Relaxed structures from a DFT study of the bcc Mo(110) / 55.2 O atoms per nm² / bcc Mo(110) junction

They can include metastable forms and reference structures, such as a clean host or a free molecule. Learned potentials proposed many of the starting structures, and made any amorphous part.

The stack (Mo88O31), relaxed in r2SCAN under constraints:
119
Lattice="7.7178 0 0 2.5726 7.2764 0 0 0 42" pbc="T T F"
Mo 3.859 0 6.5
Mo 1.286 0.91 6.5
Mo 6.432 1.819 6.5
Mo 3.859 2.729 6.5
Mo 1.286 3.638 6.5
Mo 6.432 4.548 6.5
Mo 3.859 5.457 6.5
Mo 9.004 6.367 6.5
Mo 0 0 8.728
Mo 5.145 0.91 8.728
Mo 2.573 1.819 8.728
Mo 7.718 2.729 8.728
Mo 5.145 3.638 8.728
Mo 2.573 4.548 8.728
Mo 7.718 5.457 8.728
Mo 5.145 6.367 8.728
Mo 3.86 2.729 10.943
Mo 6.432 4.546 10.95
Mo 9.002 6.366 10.943
Mo 3.858 0.001 10.951
Mo 1.287 0.908 10.951
Mo 6.431 1.822 10.956
Mo 9.001 3.639 10.956
Mo 3.858 5.458 10.951
Mo 7.706 0.033 13.183
Mo 5.122 0.94 13.179
Mo 2.547 1.842 13.183
Mo 7.701 2.752 13.207
Mo 5.13 3.675 13.194
Mo 2.551 4.579 13.178
Mo 7.689 5.484 13.194
Mo 5.129 6.389 13.206
Mo 3.784 2.869 15.325
Mo 8.902 6.488 15.323
Mo 3.748 0.115 15.47
Mo 1.213 1.016 15.453
Mo 6.346 1.936 15.451
Mo 8.927 3.759 15.451
Mo 6.348 4.671 15.477
Mo 3.791 5.602 15.47
O 5.443 0.429 16.704
O 5.371 3.19 16.732
O 2.93 4.109 16.705
O 8.07 5.098 16.73
O 5.427 5.971 16.662
O 2.953 1.493 16.831
O 8.018 2.307 16.754
O 2.757 6.813 16.831
Mo 1.167 1.082 18.201
Mo 3.87 2.948 18.239
Mo 8.798 6.433 18.238
O 7.178 0.694 19.064
O 2.102 2.562 19.064
O 4.635 7.092 19.124
O 4.674 1.625 19.154
O 2.058 5.232 19.153
O 4.733 4.356 19.286
O 7.183 6.088 19.285
Mo 5.53 0.411 20.264
Mo 2.917 4.021 20.264
Mo 5.507 5.859 20.25
O 6.383 1.939 21.291
O 8.91 3.726 21.291
O 3.753 0.089 21.37
O 3.813 5.589 21.369
O 6.366 4.644 21.567
O 3.557 2.749 21.677
O 9.089 6.661 21.677
Mo 7.353 3.248 21.988
O 1.302 0.891 22.144
Mo 3.072 1.354 22.655
Mo 2.849 6.654 22.654
O 7.409 3.169 23.817
O 4.403 1.119 24.058
O 2.624 5.32 24.058
O 4.881 6.742 24.099
O 7.398 0.564 24.316
O 2.15 2.308 24.317
Mo 6.558 2.027 25.425
Mo 8.768 3.587 25.428
O 5.415 3.664 25.489
O 7.607 5.212 25.491
Mo 4.179 5.327 25.529
Mo 6.447 6.931 25.531
Mo 1.422 0.719 25.554
Mo 3.739 2.503 25.561
Mo 9.257 6.408 25.56
Mo 5.2 0.843 27.693
Mo 2.651 1.75 27.704
Mo 7.802 2.613 27.679
Mo 5.214 3.591 27.681
Mo 2.62 4.476 27.69
Mo 7.741 5.379 27.681
Mo 2.614 7.181 27.703
Mo 5.187 6.31 27.782
Mo 6.473 1.748 29.922
Mo 3.927 2.681 29.94
Mo 1.339 3.576 29.923
Mo 6.491 4.467 29.902
Mo 3.901 5.391 29.934
Mo 9.03 6.289 29.941
Mo 6.481 7.215 29.934
Mo 1.327 0.856 29.982
Mo 5.192 0.846 32.157
Mo 2.619 1.755 32.157
Mo 7.765 2.665 32.157
Mo 5.192 3.575 32.157
Mo 2.619 4.484 32.157
Mo 7.765 5.394 32.157
Mo 5.192 6.303 32.157
Mo 2.619 7.213 32.157
Mo 1.333 0.846 34.385
Mo 6.478 1.755 34.385
Mo 3.906 2.665 34.385
Mo 1.333 3.575 34.385
Mo 6.478 4.484 34.385
Mo 3.906 5.394 34.385
Mo 9.051 6.303 34.385
Mo 6.478 7.213 34.385

The stack (Mo92O31), relaxed in r2SCAN under constraints:
123
Lattice="7.7178 0 0 2.5726 7.2764 0 0 0 42" pbc="T T F"
Mo 3.859 0 6.5
Mo 1.286 0.91 6.5
Mo 6.432 1.819 6.5
Mo 3.859 2.729 6.5
Mo 1.286 3.638 6.5
Mo 6.432 4.548 6.5
Mo 3.859 5.457 6.5
Mo 9.004 6.367 6.5
Mo 0 0 8.728
Mo 5.145 0.91 8.728
Mo 2.573 1.819 8.728
Mo 7.718 2.729 8.728
Mo 5.145 3.638 8.728
Mo 2.573 4.548 8.728
Mo 7.718 5.457 8.728
Mo 5.145 6.367 8.728
Mo 1.282 0.907 10.948
Mo 6.442 1.819 10.943
Mo 3.859 0.006 10.957
Mo 3.865 2.725 10.953
Mo 1.293 3.641 10.955
Mo 6.431 4.541 10.956
Mo 3.856 5.465 10.957
Mo 9.002 6.365 10.953
Mo 0.014 0 13.211
Mo 5.171 0.872 13.206
Mo 2.578 1.828 13.201
Mo 7.728 2.714 13.203
Mo 5.158 3.63 13.157
Mo 2.585 4.539 13.203
Mo 7.74 5.432 13.185
Mo 5.155 6.345 13.177
Mo 6.549 7.26 15.257
Mo 1.285 0.761 15.353
Mo 3.866 2.711 15.402
Mo 1.296 3.569 15.434
Mo 6.436 4.438 15.367
Mo 3.909 5.361 15.431
Mo 6.411 1.845 15.48
Mo 9.193 6.246 15.535
O 7.311 0.547 16.73
O 4.628 1.338 16.716
O 7.311 5.971 16.709
O 2.283 2.287 16.776
O 7.479 3.376 16.786
O 5.028 4.453 17.011
O 4.58 6.937 17.019
Mo 3.193 3.895 17.904
Mo 2.806 6.448 18.036
Mo 8.42 4.727 18.078
Mo 5.863 5.87 18.239
Mo 3.135 1.024 18.264
O 6.581 1.644 19.106
O 1.485 3.405 19.111
O 1.401 0.809 19.15
O 4.083 2.57 19.19
O 4.056 5.388 19.202
O 9.046 6.249 19.245
O 6.709 4.432 19.45
O 6.773 7.268 19.56
Mo 8.096 1.861 20.431
Mo 5.678 2.836 20.43
Mo 5.971 0.412 20.585
Mo 5.813 5.805 20.786
O 7.713 0.195 21.586
O 2.05 2.296 21.597
O 4.698 4.29 21.583
O 4.793 1.585 21.741
O 7.329 3.208 21.72
O 7.518 6.3 21.706
O 1.95 4.894 21.943
Mo 3.597 5.831 22.093
O 5.138 7.126 22.076
Mo 7.968 4.714 22.607
Mo 3.125 1.551 22.758
O 3.862 5.7 24.033
O 6.622 4.854 24.149
O 1.47 1.193 24.193
O 3.879 2.933 24.17
O 3.921 0.345 24.294
O 6.487 2.084 24.306
O 8.953 3.903 24.264
O 8.989 6.557 24.26
Mo 4.789 4.438 25.419
Mo 7.403 0.774 25.466
Mo 4.868 1.751 25.532
Mo 2.231 2.625 25.523
Mo 7.338 3.502 25.542
Mo 2.261 5.347 25.507
Mo 7.383 6.293 25.549
Mo 4.786 7.116 25.507
Mo 3.584 0.716 27.741
Mo 1.026 1.616 27.739
Mo 3.603 3.44 27.725
Mo 8.735 4.352 27.748
Mo 6.161 5.254 27.731
Mo 3.598 6.16 27.742
Mo 8.742 7.074 27.736
Mo 6.168 2.526 27.753
Mo 7.47 0.68 29.987
Mo 4.897 1.59 29.98
Mo 2.324 2.496 29.982
Mo 7.472 3.41 29.985
Mo 4.898 4.32 29.981
Mo 2.33 5.226 29.976
Mo 7.47 6.138 29.983
Mo 4.898 7.042 29.976
Mo 3.614 0.68 32.203
Mo 1.041 1.59 32.203
Mo 6.187 2.499 32.203
Mo 3.614 3.409 32.203
Mo 8.759 4.318 32.203
Mo 6.187 5.228 32.203
Mo 3.614 6.137 32.203
Mo 8.759 7.047 32.203
Mo 7.473 0.68 34.431
Mo 4.9 1.59 34.431
Mo 2.328 2.499 34.431
Mo 7.473 3.409 34.431
Mo 4.9 4.318 34.431
Mo 2.328 5.228 34.431
Mo 7.473 6.137 34.431
Mo 4.9 7.047 34.431

The stack (Mo90O31), relaxed in r2SCAN under constraints:
121
Lattice="7.7178 0 0 2.5726 7.2764 0 0 0 42" pbc="T T F"
Mo 3.859 0 6.5
Mo 1.286 0.91 6.5
Mo 6.432 1.819 6.5
Mo 3.859 2.729 6.5
Mo 1.286 3.638 6.5
Mo 6.432 4.548 6.5
Mo 3.859 5.457 6.5
Mo 9.004 6.367 6.5
Mo 0 0 8.728
Mo 5.145 0.91 8.728
Mo 2.573 1.819 8.728
Mo 7.718 2.729 8.728
Mo 5.145 3.638 8.728
Mo 2.573 4.548 8.728
Mo 7.718 5.457 8.728
Mo 5.145 6.367 8.728
Mo 1.277 0.91 10.95
Mo 3.856 2.73 10.945
Mo 9.007 6.368 10.938
Mo 6.434 7.272 10.945
Mo 6.441 1.823 10.97
Mo 9.002 3.641 10.952
Mo 6.43 4.547 10.952
Mo 3.848 5.459 10.963
Mo 5.132 0.925 13.146
Mo 2.533 1.858 13.168
Mo 7.706 2.745 13.233
Mo 5.135 3.681 13.188
Mo 2.547 4.589 13.2
Mo 7.716 5.448 13.195
Mo 5.122 6.403 13.182
Mo 10.276 7.274 13.231
Mo 3.675 2.842 15.236
Mo 3.766 0.096 15.265
Mo 6.361 1.929 15.331
Mo 6.433 4.647 15.387
Mo 8.982 6.426 15.435
Mo 1.086 0.95 15.534
Mo 3.866 5.575 15.479
O 2.907 1.429 16.645
O 8.111 4.833 16.643
O 2.988 4.085 16.722
O 5.633 6.06 16.728
O 5.408 3.046 16.814
O 2.87 6.738 16.762
O 5.402 0.298 16.858
O 7.736 2.063 16.981
Mo 3.809 2.862 18.109
Mo 8.459 3.708 18.125
Mo 3.759 0.244 18.175
Mo 6.029 1.625 18.249
O 2.034 2.66 18.86
O 9.403 5.17 19.135
O 4.658 7.215 19.119
O 6.992 6.149 19.168
O 6.874 3.273 19.26
O 4.277 4.312 19.385
O 7.099 0.515 19.57
O 4.502 1.585 19.641
Mo 3.241 6.203 19.574
Mo 7.751 4.948 20.267
Mo 5.222 3.187 20.779
Mo 7.311 0.071 21.495
O 6.012 4.964 21.47
O 3.378 5.733 21.461
O 8.361 6.306 21.455
O 8.527 3.722 21.728
O 6.312 1.818 21.842
O 3.587 2.864 21.819
O 1.239 1.064 21.853
Mo 1.932 2.472 22.671
Mo 6.752 3.532 22.736
Mo 4.4 4.503 22.695
O 2.759 4.1 23.926
O 8.004 2.478 23.955
O 5.279 3.205 24.094
O 9.986 6.872 24.119
O 4.876 5.878 24.204
O 2.424 1.441 24.287
O 7.406 4.916 24.299
O 4.805 0.459 24.394
Mo 3.153 0.048 25.55
Mo 0.499 0.998 25.458
Mo 3.158 5.554 25.46
Mo 8.393 6.436 25.482
Mo 3.103 2.865 25.646
Mo 5.749 4.638 25.628
Mo 5.642 1.809 25.657
Mo 8.26 3.685 25.71
Mo 7.073 0.015 27.77
Mo 4.493 0.938 27.788
Mo 1.921 1.838 27.791
Mo 7.073 2.766 27.798
Mo 4.466 3.687 27.807
Mo 1.903 4.604 27.805
Mo 7.047 5.497 27.829
Mo 4.477 6.417 27.772
Mo 3.191 0.008 30.047
Mo 0.628 0.925 30.03
Mo 5.771 1.823 30.042
Mo 3.212 2.743 30.029
Mo 8.352 3.642 30.032
Mo 5.784 4.565 30.027
Mo 3.199 5.469 30.03
Mo 8.349 6.388 30.034
Mo 7.068 0.015 32.26
Mo 4.495 0.924 32.26
Mo 1.923 1.834 32.26
Mo 7.068 2.744 32.26
Mo 4.495 3.653 32.26
Mo 1.923 4.563 32.26
Mo 7.068 5.472 32.26
Mo 4.495 6.382 32.26
Mo 3.209 0.015 34.487
Mo 0.636 0.924 34.487
Mo 5.782 1.834 34.487
Mo 3.209 2.744 34.487
Mo 8.354 3.653 34.487
Mo 5.782 4.563 34.487
Mo 3.209 5.472 34.487
Mo 8.354 6.382 34.487

The stack (Mo90O31), relaxed in r2SCAN under constraints:
121
Lattice="7.7178 0 0 2.5726 7.2764 0 0 0 42" pbc="T T F"
Mo 3.859 0 6.5
Mo 1.286 0.91 6.5
Mo 6.432 1.819 6.5
Mo 3.859 2.729 6.5
Mo 1.286 3.638 6.5
Mo 6.432 4.548 6.5
Mo 3.859 5.457 6.5
Mo 9.004 6.367 6.5
Mo 0 0 8.728
Mo 5.145 0.91 8.728
Mo 2.573 1.819 8.728
Mo 7.718 2.729 8.728
Mo 5.145 3.638 8.728
Mo 2.573 4.548 8.728
Mo 7.718 5.457 8.728
Mo 5.145 6.367 8.728
Mo 3.853 0 10.945
Mo 6.43 1.818 10.945
Mo 1.287 3.634 10.944
Mo 3.858 5.456 10.948
Mo 9.011 6.356 10.95
Mo 1.284 0.912 10.958
Mo 3.855 2.732 10.962
Mo 6.427 4.552 10.957
Mo 7.716 0.022 13.182
Mo 5.131 0.928 13.16
Mo 2.544 1.863 13.199
Mo 7.714 2.755 13.182
Mo 5.123 3.673 13.193
Mo 2.563 4.57 13.236
Mo 7.7 5.466 13.174
Mo 5.122 6.38 13.19
Mo 3.681 0.079 15.303
Mo 6.413 2.02 15.306
Mo 8.949 6.439 15.345
Mo 3.805 2.841 15.403
Mo 1.155 0.962 15.511
Mo 8.849 3.688 15.484
Mo 6.413 4.702 15.522
Mo 3.829 5.589 15.483
O 5.465 0.514 16.674
O 2.952 1.38 16.734
O 7.861 2.179 16.819
O 5.471 3.159 16.766
O 2.87 4.056 16.796
O 8.109 5.085 16.789
O 2.768 6.756 16.763
O 5.67 6.085 16.851
Mo 3.963 0.299 18.184
Mo 6.143 1.831 18.195
Mo 8.842 6.479 18.244
Mo 2.766 3.973 18.753
O 7.298 0.621 19.229
O 1.774 2.511 19.169
O 4.913 7.159 19.297
O 4.6 1.876 19.386
O 4.325 4.522 19.435
O 7.235 6.194 19.393
O 6.874 3.215 19.571
O 9.373 5.161 19.694
Mo 1.258 0.911 20.225
Mo 5.374 3.507 20.817
Mo 7.521 4.84 20.775
O 2.334 1.604 21.579
O 0.282 0.112 21.66
O 5.804 5.2 21.766
O 8.11 6.398 21.945
O 3.722 3.759 22.002
O 6.072 2.072 22.085
O 8.48 3.649 22.113
Mo 6.515 0.322 22.733
Mo 2.406 2.956 22.808
Mo 6.68 3.785 22.932
O 5.097 0.706 24.404
O 2.533 1.78 24.376
O 5.127 3.561 24.416
O 2.407 4.31 24.447
O 7.437 5.163 24.421
O 10.031 7.063 24.369
O 7.556 2.528 24.456
O 4.989 6.216 24.565
Mo 4.195 2.024 25.709
Mo 4.101 4.771 25.71
Mo 9.191 5.585 25.727
Mo 6.658 6.579 25.686
Mo 1.515 0.176 25.797
Mo 6.665 1.077 25.784
Mo 1.534 2.914 25.798
Mo 6.68 3.787 25.852
Mo 5.318 0.266 27.978
Mo 2.756 1.175 27.952
Mo 7.892 2.094 28.033
Mo 5.31 3.002 28.002
Mo 2.757 3.907 27.975
Mo 7.895 4.837 27.999
Mo 5.329 5.722 27.983
Mo 2.756 6.639 27.962
Mo 1.449 0.295 30.227
Mo 6.593 1.206 30.225
Mo 4.018 2.119 30.228
Mo 1.449 3.025 30.222
Mo 6.588 3.942 30.247
Mo 4.016 4.85 30.22
Mo 9.165 5.757 30.23
Mo 6.591 6.674 30.219
Mo 5.304 0.299 32.45
Mo 2.732 1.209 32.45
Mo 7.877 2.119 32.45
Mo 5.304 3.028 32.45
Mo 2.732 3.938 32.45
Mo 7.877 4.847 32.45
Mo 5.304 5.757 32.45
Mo 2.732 6.666 32.45
Mo 1.445 0.299 34.678
Mo 6.591 1.209 34.678
Mo 4.018 2.119 34.678
Mo 1.445 3.028 34.678
Mo 6.591 3.938 34.678
Mo 4.018 4.847 34.678
Mo 9.163 5.757 34.678
Mo 6.591 6.666 34.678

The stack (Mo90O31), relaxed in r2SCAN under constraints:
121
Lattice="7.7178 0 0 2.5726 7.2764 0 0 0 42" pbc="T T F"
Mo 3.859 0 6.5
Mo 1.286 0.91 6.5
Mo 6.432 1.819 6.5
Mo 3.859 2.729 6.5
Mo 1.286 3.638 6.5
Mo 6.432 4.548 6.5
Mo 3.859 5.457 6.5
Mo 9.004 6.367 6.5
Mo 0 0 8.728
Mo 5.145 0.91 8.728
Mo 2.573 1.819 8.728
Mo 7.718 2.729 8.728
Mo 5.145 3.638 8.728
Mo 2.573 4.548 8.728
Mo 7.718 5.457 8.728
Mo 5.145 6.367 8.728
Mo 3.867 5.469 10.947
Mo 9.012 6.372 10.943
Mo 3.866 0.005 10.958
Mo 1.282 0.91 10.954
Mo 6.438 1.82 10.959
Mo 3.861 2.73 10.96
Mo 1.292 3.647 10.952
Mo 6.431 4.551 10.955
Mo 5.156 0.903 13.197
Mo 2.547 1.824 13.181
Mo 7.713 2.726 13.184
Mo 5.128 3.66 13.17
Mo 2.552 4.583 13.177
Mo 7.693 5.464 13.195
Mo 5.109 6.401 13.205
Mo 7.704 0.005 13.255
Mo 3.76 0.068 15.321
Mo 3.815 2.753 15.272
Mo 1.352 3.724 15.276
Mo 6.468 2.004 15.363
Mo 6.487 4.656 15.372
Mo 3.854 5.496 15.483
Mo 8.954 6.419 15.532
Mo 1.01 0.91 15.634
O 2.932 3.941 16.711
O 5.553 5.923 16.722
O 2.862 1.299 16.763
O 8.045 4.685 16.832
O 2.86 6.639 16.806
O 5.214 2.739 16.944
O 5.279 0.086 17.013
O 7.557 1.864 17.206
Mo 3.643 2.653 18.228
Mo 3.608 0.033 18.272
Mo 5.835 1.4 18.385
Mo 8.228 3.484 18.385
O 1.871 2.475 19
O 4.471 7.014 19.198
O 9.214 4.966 19.335
O 6.766 5.914 19.291
O 6.645 3.056 19.468
O 4.106 4.122 19.515
O 6.911 0.318 19.691
Mo 3.064 6.01 19.712
O 4.308 1.397 19.775
Mo 7.549 4.755 20.455
Mo 5.027 2.997 20.938
O 3.176 5.561 21.601
O 8.149 6.149 21.597
Mo 9.684 7.174 21.617
O 5.819 4.764 21.666
O 3.353 2.724 21.916
O 8.284 3.51 21.903
O 1.052 0.859 21.956
O 6.106 1.638 22.004
Mo 1.743 2.246 22.779
Mo 4.202 4.324 22.827
Mo 6.525 3.35 22.996
O 2.555 1.244 24.198
O 7.845 2.261 24.169
O 2.508 3.875 24.172
O 4.962 3.029 24.258
O 7.388 4.861 24.253
O 4.684 5.703 24.286
O 9.801 6.817 24.266
Mo 0.432 0.797 25.624
Mo 3.4 2.621 25.608
Mo 8.408 3.682 25.624
Mo 5.807 4.492 25.626
Mo 2.975 5.421 25.58
Mo 8.286 6.322 25.597
Mo 5.471 7.083 25.617
O 4.585 0.892 25.697
Mo 4.549 0.793 27.8
Mo 1.947 1.751 27.802
Mo 7.106 2.633 27.803
Mo 4.52 3.572 27.847
Mo 1.938 4.468 27.84
Mo 4.496 6.273 27.818
Mo 9.667 7.216 27.845
Mo 7.076 5.361 27.856
Mo 3.227 2.619 30.047
Mo 8.359 3.524 30.048
Mo 0.66 0.802 30.055
Mo 5.789 1.715 30.057
Mo 5.797 4.449 30.061
Mo 3.212 5.349 30.081
Mo 8.369 6.268 30.073
Mo 5.804 7.186 30.056
Mo 4.516 0.811 32.282
Mo 1.944 1.721 32.282
Mo 7.089 2.63 32.282
Mo 4.516 3.54 32.282
Mo 1.944 4.449 32.282
Mo 7.089 5.359 32.282
Mo 4.516 6.268 32.282
Mo 9.661 7.178 32.282
Mo 0.657 0.811 34.51
Mo 5.803 1.721 34.51
Mo 3.23 2.63 34.51
Mo 8.375 3.54 34.51
Mo 5.803 4.449 34.51
Mo 3.23 5.359 34.51
Mo 8.375 6.268 34.51
Mo 5.803 7.178 34.51

The stack (Mo89O31, net moment 3 μB), relaxed in r2SCAN under constraints:
120
Lattice="7.7178 0 0 2.5726 7.2764 0 0 0 42" pbc="T T F"
Mo 3.859 0 6.5
Mo 1.286 0.91 6.5
Mo 6.432 1.819 6.5
Mo 3.859 2.729 6.5
Mo 1.286 3.638 6.5
Mo 6.432 4.548 6.5
Mo 3.859 5.457 6.5
Mo 9.004 6.367 6.5
Mo 0 0 8.728
Mo 5.145 0.91 8.728
Mo 2.573 1.819 8.728
Mo 7.718 2.729 8.728
Mo 5.145 3.638 8.728
Mo 2.573 4.548 8.728
Mo 7.718 5.457 8.728
Mo 5.145 6.367 8.728
Mo 1.288 0.907 10.95
Mo 3.861 2.729 10.943
Mo 6.432 4.547 10.947
Mo 9.003 6.365 10.944
Mo 3.859 0 10.952
Mo 6.43 1.822 10.957
Mo 9 3.639 10.958
Mo 3.858 5.456 10.952
Mo 7.704 0.03 13.179
Mo 5.122 0.94 13.183
Mo 2.549 1.842 13.18
Mo 7.697 2.759 13.2
Mo 5.128 3.67 13.202
Mo 2.552 4.579 13.182
Mo 7.693 5.485 13.202
Mo 5.132 6.384 13.205
Mo 3.782 2.865 15.334
Mo 8.906 6.489 15.334
Mo 1.2 1.037 15.374
Mo 3.748 0.113 15.469
Mo 6.344 1.935 15.458
Mo 8.927 3.76 15.457
Mo 6.349 4.669 15.483
Mo 3.792 5.602 15.469
O 5.449 0.436 16.709
O 8.037 2.28 16.735
O 5.362 3.188 16.74
O 2.92 4.106 16.708
O 8.074 5.104 16.74
O 5.424 5.974 16.659
O 2.902 1.44 16.849
O 2.821 6.839 16.851
Mo 1.186 1.052 18.241
Mo 3.834 2.945 18.247
Mo 8.812 6.461 18.249
O 7.184 0.725 19.077
O 2.068 2.564 19.077
O 4.66 1.635 19.163
O 2.052 5.245 19.166
O 4.637 7.087 19.229
O 4.66 4.326 19.342
O 7.232 6.143 19.342
Mo 5.545 0.434 20.287
Mo 2.89 4.004 20.292
Mo 5.523 5.835 20.363
O 3.8 0.097 21.394
O 6.317 1.982 21.366
O 8.885 3.798 21.366
O 3.787 5.546 21.395
O 3.469 2.713 21.585
O 6.391 4.603 21.59
O 9.145 6.726 21.586
O 1.123 1.14 22.148
Mo 7.38 3.204 22.088
Mo 3.016 1.334 22.668
Mo 2.882 6.704 22.651
O 7.305 3.317 24.009
O 2.323 5.354 24.125
O 4.69 7.03 24.102
O 7.266 0.577 24.247
O 4.51 1.434 24.15
O 2.19 2.446 24.256
O 4.757 4.205 24.297
O 7.325 6.017 24.296
Mo 6.4 4.602 25.431
Mo 1.224 0.999 25.517
Mo 6.36 1.852 25.506
Mo 3.838 2.827 25.507
Mo 8.973 3.696 25.523
Mo 3.893 5.523 25.523
Mo 8.937 6.42 25.501
Mo 6.362 7.263 25.525
Mo 7.624 0.142 27.74
Mo 5.053 1.06 27.712
Mo 2.482 1.96 27.745
Mo 7.618 2.883 27.688
Mo 5.053 3.788 27.744
Mo 2.471 4.691 27.711
Mo 7.617 5.604 27.742
Mo 5.05 6.512 27.751
Mo 3.739 0.172 29.984
Mo 1.165 1.089 29.958
Mo 6.314 1.991 29.978
Mo 3.742 2.902 29.965
Mo 8.886 3.811 29.975
Mo 6.321 4.711 29.97
Mo 3.742 5.633 29.982
Mo 8.888 6.541 29.966
Mo 7.6 0.174 32.196
Mo 5.028 1.084 32.196
Mo 2.455 1.993 32.196
Mo 7.6 2.903 32.196
Mo 5.028 3.812 32.196
Mo 2.455 4.722 32.196
Mo 7.6 5.632 32.196
Mo 5.028 6.541 32.196
Mo 3.741 0.174 34.424
Mo 1.169 1.084 34.424
Mo 6.314 1.993 34.424
Mo 3.741 2.903 34.424
Mo 8.887 3.812 34.424
Mo 6.314 4.722 34.424
Mo 3.741 5.632 34.424
Mo 8.887 6.541 34.424

The stack (Mo88O31, net moment 0.5 μB), relaxed in r2SCAN under constraints:
119
Lattice="7.7178 0 0 2.5726 7.2764 0 0 0 42" pbc="T T F"
Mo 3.859 0 6.5
Mo 1.286 0.91 6.5
Mo 6.432 1.819 6.5
Mo 3.859 2.729 6.5
Mo 1.286 3.638 6.5
Mo 6.432 4.548 6.5
Mo 3.859 5.457 6.5
Mo 9.004 6.367 6.5
Mo 0 0 8.728
Mo 5.145 0.91 8.728
Mo 2.573 1.819 8.728
Mo 7.718 2.729 8.728
Mo 5.145 3.638 8.728
Mo 2.573 4.548 8.728
Mo 7.718 5.457 8.728
Mo 5.145 6.367 8.728
Mo 1.286 0.908 10.946
Mo 3.858 2.724 10.943
Mo 8.993 6.371 10.946
Mo 6.436 7.27 10.947
Mo 6.43 1.819 10.958
Mo 9.003 3.647 10.953
Mo 6.425 4.54 10.954
Mo 3.854 5.46 10.951
Mo 7.695 0.036 13.198
Mo 5.123 0.93 13.215
Mo 2.57 1.843 13.15
Mo 7.678 2.77 13.193
Mo 5.136 3.672 13.197
Mo 2.557 4.587 13.174
Mo 7.693 5.5 13.222
Mo 5.14 6.383 13.196
Mo 1.186 1.035 15.263
Mo 3.78 2.84 15.379
Mo 8.989 3.806 15.375
Mo 3.773 0.125 15.52
Mo 6.227 1.864 15.482
Mo 6.331 4.634 15.468
Mo 3.804 5.596 15.456
Mo 8.906 6.469 15.49
O 8.025 2.347 16.553
O 8.012 5.007 16.61
O 5.421 5.964 16.642
O 2.93 4.115 16.73
O 2.934 6.985 16.679
O 5.339 3.164 16.782
O 5.422 0.344 16.903
O 2.929 1.494 16.887
Mo 1.035 1.247 18.112
Mo 3.785 2.933 18.32
O 7.073 1.177 18.807
O 1.927 2.693 19.029
Mo 8.374 6.991 18.996
O 9.488 5.621 19.114
O 6.766 6.189 19.112
O 4.339 7.224 19.103
O 4.515 4.452 19.257
O 4.574 1.635 19.367
Mo 2.739 4.124 20.192
Mo 5.16 6.061 20.291
O 5.802 0.027 20.85
O 8.802 4.04 21.341
O 3.473 5.69 21.347
O 3.24 0.27 21.426
O 3.65 2.886 21.382
O 0.774 1.3 21.454
O 6.228 5.031 21.476
Mo 4.788 1.456 21.555
O 6.37 2.522 21.559
Mo 7.322 3.867 22.247
Mo 1.499 0.033 22.257
O 5.024 0.898 23.549
O 7.587 5.214 23.811
O 2.565 7.135 23.805
O 2.371 1.575 23.853
O 7.654 2.665 23.893
O 5.122 3.545 23.914
O 2.487 4.389 23.929
O 5.027 6.253 23.899
Mo 6.664 1.115 25.042
Mo 4.134 2.047 25.006
Mo 6.767 6.651 25.044
Mo 1.617 2.972 25.139
Mo 4.118 4.765 25.133
Mo 9.276 5.722 25.076
Mo 1.554 0.223 25.229
Mo 6.688 3.859 25.237
Mo 5.356 0.335 27.321
Mo 2.804 1.239 27.353
Mo 7.931 2.136 27.362
Mo 5.352 3.048 27.356
Mo 2.786 3.968 27.354
Mo 7.933 4.883 27.366
Mo 5.372 5.788 27.362
Mo 2.775 6.699 27.374
Mo 1.477 0.355 29.602
Mo 6.621 1.27 29.596
Mo 4.054 2.173 29.593
Mo 1.483 3.085 29.601
Mo 6.628 4 29.601
Mo 4.056 4.905 29.604
Mo 9.198 5.815 29.598
Mo 6.626 6.728 29.597
Mo 5.339 0.358 31.82
Mo 2.766 1.268 31.82
Mo 7.911 2.177 31.82
Mo 5.339 3.087 31.82
Mo 2.766 3.997 31.82
Mo 7.911 4.906 31.82
Mo 5.339 5.816 31.82
Mo 2.766 6.725 31.82
Mo 1.48 0.358 34.048
Mo 6.625 1.268 34.048
Mo 4.052 2.177 34.048
Mo 1.48 3.087 34.048
Mo 6.625 3.997 34.048
Mo 4.052 4.906 34.048
Mo 9.197 5.816 34.048
Mo 6.625 6.725 34.048
